Relaxed crystal structures

Cu2In3 (P-3m1), relaxed in PBEsol:
{"group": "P-3m1", "cell": {"a": 4.478, "c": 5.453}, "sites": [["Cu", "2d", "1/3", "2/3", 0.1518], ["In", "1a", 0, 0, 0], ["In", "2d", "1/3", "2/3", 0.6473]]}

AuIn (Pm-3m), relaxed in r2SCAN:
{"group": "Pm-3m", "cell": {"a": 3.459}, "sites": [["Au", "1a", 0, 0, 0], ["In", "1b", 0.5, 0.5, 0.5]]}

Co2In3 (C2/m), relaxed in r2SCAN:
{"group": "C2/m", "cell": {"a": 7.535, "b": 4.576, "c": 5.314, "beta": 91.65}, "sites": [["Co", "4i", 0.3533, 0, 0.8794], ["In", "2a", 0, 0, 0], ["In", "4i", 0.3246, 0, 0.3664]]}

Co2In3 (P-3m1), no spin, relaxed in r2SCAN:
{"group": "P-3m1", "cell": {"a": 4.352, "c": 5.288}, "sites": [["Co", "2d", "1/3", "2/3", 0.1354], ["In", "1a", 0, 0, 0], ["In", "2d", "1/3", "2/3", 0.6439]]}
